Relaxed structures from a DFT study of HCl adsorbed on GaAs(100)-(2×2), ending in As-S pairs

They can include metastable forms and reference structures, such as a clean host or a free molecule. Learned potentials proposed many of the starting structures, and made any amorphous part.

A slab (As36ClGa32H5S4), relaxed in r2SCAN+rVV10 with the first 36 atoms held:
78
Lattice="11.2952 0 0 0 11.2952 0 0 0 30" pbc="T T F"
H 3.928 4 5
H 10.191 4.471 5
H 9.575 9.648 5
H 4.544 10.119 5
As 6.583 0.917 6.046
As 1.889 1.906 6.046
As 0.935 6.565 6.046
As 7.536 7.554 6.046
As 3.643 3.648 6.442
As 10.476 4.823 6.442
As 9.291 9.296 6.442
As 4.828 10.471 6.442
Ga 2.82 0.202 7.57
Ga 5.652 2.622 7.57
Ga 0.201 2.829 7.589
Ga 2.623 5.642 7.589
Ga 8.467 5.849 7.57
Ga 0.004 8.27 7.57
Ga 5.848 8.477 7.589
Ga 8.271 11.29 7.589
As 9.883 1.412 8.9
As 7.059 4.236 8.859
As 4.236 7.059 8.9
As 1.412 9.883 8.859
As 4.236 1.412 9.121
As 9.883 7.059 9.121
As 1.412 4.236 9.159
As 7.059 9.883 9.159
Ga 0 0 10.432
Ga 5.648 0 10.432
Ga 2.824 2.824 10.432
Ga 8.471 2.824 10.432
Ga 0 5.648 10.432
Ga 5.648 5.648 10.432
Ga 2.824 8.471 10.432
Ga 8.471 8.471 10.432
As 1.454 1.36 11.845
As 7.017 1.464 11.845
As 4.303 4.178 11.843
As 9.816 4.294 11.841
As 7.103 7.007 11.847
As 1.368 7.112 11.845
As 9.948 9.826 11.845
As 4.171 9.94 11.839
Ga 8.494 -0.001 13.091
Ga 11.264 2.821 13.085
Ga 2.848 5.647 13.085
Ga 5.628 8.477 13.087
Ga 5.662 2.832 13.425
Ga 8.456 5.634 13.426
Ga 0.017 8.483 13.428
Ga 2.812 11.283 13.42
As 9.878 1.414 14.434
As 1.406 4.237 14.386
As 4.236 7.064 14.425
As 7.052 9.893 14.4
As 4.24 1.403 14.901
As 7.065 4.229 14.946
As 9.882 7.058 14.907
As 1.417 9.885 14.941
Ga 2.574 2.906 16.025
Ga 8.245 8.594 16.048
Ga 11.186 0.23 16.078
Ga 8.58 2.581 16.1
Ga 0.227 5.528 16.051
Ga 5.566 5.902 16.06
Ga 2.943 8.245 16.08
Ga 5.88 11.188 16.078
S 10.437 3.691 17.229
S 3.668 4.798 17.173
S 4.788 9.34 17.237
S 9.354 10.412 17.216
As 7.691 0.756 17.607
As 0.796 2.046 17.583
As 2.022 6.435 17.578
As 6.447 7.701 17.58
H 4.311 3.209 18.57
Cl 4.728 2.013 18.913

A slab (As36ClGa32H5S4), relaxed in r2SCAN+rVV10 with the first 36 atoms held:
78
Lattice="11.2952 0 0 0 11.2952 0 0 0 30" pbc="T T F"
H 3.928 4 5
H 10.191 4.471 5
H 9.575 9.648 5
H 4.544 10.119 5
As 6.583 0.917 6.046
As 1.889 1.906 6.046
As 0.935 6.565 6.046
As 7.536 7.554 6.046
As 3.643 3.648 6.442
As 10.476 4.823 6.442
As 9.291 9.296 6.442
As 4.828 10.471 6.442
Ga 2.82 0.202 7.57
Ga 5.652 2.622 7.57
Ga 0.201 2.829 7.589
Ga 2.623 5.642 7.589
Ga 8.467 5.849 7.57
Ga 0.004 8.27 7.57
Ga 5.848 8.477 7.589
Ga 8.271 11.29 7.589
As 9.883 1.412 8.9
As 7.059 4.236 8.859
As 4.236 7.059 8.9
As 1.412 9.883 8.859
As 4.236 1.412 9.121
As 9.883 7.059 9.121
As 1.412 4.236 9.159
As 7.059 9.883 9.159
Ga 0 0 10.432
Ga 5.648 0 10.432
Ga 2.824 2.824 10.432
Ga 8.471 2.824 10.432
Ga 0 5.648 10.432
Ga 5.648 5.648 10.432
Ga 2.824 8.471 10.432
Ga 8.471 8.471 10.432
As 1.456 1.361 11.845
As 7.016 1.462 11.846
As 4.301 4.179 11.84
As 9.816 4.295 11.844
As 7.103 7.008 11.846
As 1.368 7.112 11.847
As 9.949 9.824 11.841
As 4.171 9.94 11.845
Ga 11.27 2.825 13.085
Ga 2.853 5.652 13.086
Ga 5.624 8.47 13.092
Ga 8.492 11.287 13.086
Ga 5.664 2.84 13.421
Ga 8.452 5.636 13.427
Ga 0.012 8.482 13.426
Ga 2.808 11.285 13.427
As 9.884 1.406 14.421
As 1.417 4.236 14.39
As 4.245 7.052 14.435
As 7.063 9.877 14.402
As 4.238 1.417 14.903
As 7.051 4.241 14.942
As 9.876 7.065 14.911
As 1.409 9.881 14.941
Ga 0.255 5.566 16.035
Ga 11.177 0.226 16.076
Ga 8.553 2.574 16.053
Ga 2.6 2.944 16.052
Ga 5.54 5.883 16.106
Ga 2.944 8.246 16.073
Ga 8.229 8.581 16.079
Ga 5.876 11.184 16.05
S 10.46 3.671 17.17
S 3.683 4.78 17.237
S 4.768 9.367 17.215
S 9.329 10.429 17.231
As 7.678 0.782 17.582
As 0.806 2.031 17.575
As 2.038 6.434 17.581
As 6.413 7.709 17.61
H 8.944 4.403 18.596
Cl 7.777 4.896 18.94

A slab (As36ClGa32H5S4), relaxed in r2SCAN+rVV10 with the first 36 atoms held:
78
Lattice="11.2952 0 0 0 11.2952 0 0 0 30" pbc="T T F"
H 3.928 4 5
H 10.191 4.471 5
H 9.575 9.648 5
H 4.544 10.119 5
As 6.583 0.917 6.046
As 1.889 1.906 6.046
As 0.935 6.565 6.046
As 7.536 7.554 6.046
As 3.643 3.648 6.442
As 10.476 4.823 6.442
As 9.291 9.296 6.442
As 4.828 10.471 6.442
Ga 2.82 0.202 7.57
Ga 5.652 2.622 7.57
Ga 0.201 2.829 7.589
Ga 2.623 5.642 7.589
Ga 8.467 5.849 7.57
Ga 0.004 8.27 7.57
Ga 5.848 8.477 7.589
Ga 8.271 11.29 7.589
As 9.883 1.412 8.9
As 7.059 4.236 8.859
As 4.236 7.059 8.9
As 1.412 9.883 8.859
As 4.236 1.412 9.121
As 9.883 7.059 9.121
As 1.412 4.236 9.159
As 7.059 9.883 9.159
Ga 0 0 10.432
Ga 5.648 0 10.432
Ga 2.824 2.824 10.432
Ga 8.471 2.824 10.432
Ga 0 5.648 10.432
Ga 5.648 5.648 10.432
Ga 2.824 8.471 10.432
Ga 8.471 8.471 10.432
As 1.455 1.36 11.845
As 7.015 1.464 11.847
As 4.303 4.178 11.841
As 9.816 4.294 11.843
As 7.101 7.008 11.845
As 1.37 7.112 11.846
As 9.948 9.827 11.839
As 4.17 9.941 11.845
Ga 11.27 2.824 13.085
Ga 2.855 5.65 13.086
Ga 5.624 8.472 13.091
Ga 8.491 11.289 13.086
Ga 5.662 2.838 13.426
Ga 8.456 5.639 13.426
Ga 0.01 8.483 13.42
Ga 2.806 11.284 13.427
As 9.883 1.407 14.425
As 1.417 4.235 14.386
As 4.241 7.057 14.435
As 7.067 9.874 14.4
As 4.236 1.414 14.906
As 7.053 4.243 14.947
As 9.877 7.068 14.902
As 1.406 9.882 14.94
Ga 0.248 5.564 16.026
Ga 5.872 11.173 16.047
Ga 11.176 0.225 16.079
Ga 8.551 2.568 16.059
Ga 2.597 2.944 16.051
Ga 5.539 5.891 16.102
Ga 2.932 8.242 16.076
Ga 8.237 8.579 16.079
S 10.451 3.671 17.17
S 3.68 4.782 17.23
S 4.762 9.357 17.214
S 9.331 10.426 17.237
As 7.671 0.77 17.58
As 0.802 2.035 17.577
As 2.026 6.427 17.582
As 6.425 7.718 17.608
H 9.754 5.222 18.566
Cl 9.29 6.399 18.918

A slab (As36ClGa32H5S4), relaxed in r2SCAN+rVV10 with the first 36 atoms held:
78
Lattice="11.2952 0 0 0 11.2952 0 0 0 30" pbc="T T F"
H 3.928 4 5
H 10.191 4.471 5
H 9.575 9.648 5
H 4.544 10.119 5
As 6.583 0.917 6.046
As 1.889 1.906 6.046
As 0.935 6.565 6.046
As 7.536 7.554 6.046
As 3.643 3.648 6.442
As 10.476 4.823 6.442
As 9.291 9.296 6.442
As 4.828 10.471 6.442
Ga 2.82 0.202 7.57
Ga 5.652 2.622 7.57
Ga 0.201 2.829 7.589
Ga 2.623 5.642 7.589
Ga 8.467 5.849 7.57
Ga 0.004 8.27 7.57
Ga 5.848 8.477 7.589
Ga 8.271 11.29 7.589
As 9.883 1.412 8.9
As 7.059 4.236 8.859
As 4.236 7.059 8.9
As 1.412 9.883 8.859
As 4.236 1.412 9.121
As 9.883 7.059 9.121
As 1.412 4.236 9.159
As 7.059 9.883 9.159
Ga 0 0 10.432
Ga 5.648 0 10.432
Ga 2.824 2.824 10.432
Ga 8.471 2.824 10.432
Ga 0 5.648 10.432
Ga 5.648 5.648 10.432
Ga 2.824 8.471 10.432
Ga 8.471 8.471 10.432
As 1.456 1.361 11.845
As 7.016 1.463 11.845
As 4.301 4.179 11.845
As 9.818 4.295 11.841
As 7.103 7.007 11.847
As 1.369 7.11 11.845
As 9.95 9.824 11.843
As 4.171 9.94 11.839
Ga 11.274 2.831 13.085
Ga 2.848 5.648 13.091
Ga 5.618 8.467 13.086
Ga 8.496 11.294 13.085
Ga 5.664 2.833 13.427
Ga 8.459 5.635 13.426
Ga 0.019 8.483 13.426
Ga 2.808 11.279 13.421
As 9.883 1.417 14.421
As 1.409 4.241 14.401
As 4.226 7.067 14.435
As 7.054 9.883 14.389
As 4.234 1.406 14.903
As 7.062 4.236 14.942
As 9.891 7.053 14.91
As 1.421 9.877 14.94
Ga 8.216 8.552 16.033
Ga 11.214 0.249 16.053
Ga 8.59 2.597 16.076
Ga 2.595 2.934 16.05
Ga 0.243 5.537 16.077
Ga 5.527 5.872 16.072
Ga 2.93 8.236 16.105
Ga 5.872 11.174 16.052
S 10.438 3.689 17.231
S 3.702 4.753 17.214
S 4.788 9.339 17.237
S 9.308 10.444 17.168
As 7.668 0.79 17.576
As 0.794 2.041 17.583
As 2.057 6.41 17.609
As 6.432 7.684 17.58
H 10.823 9.715 18.571
Cl 0.693 9.233 18.937
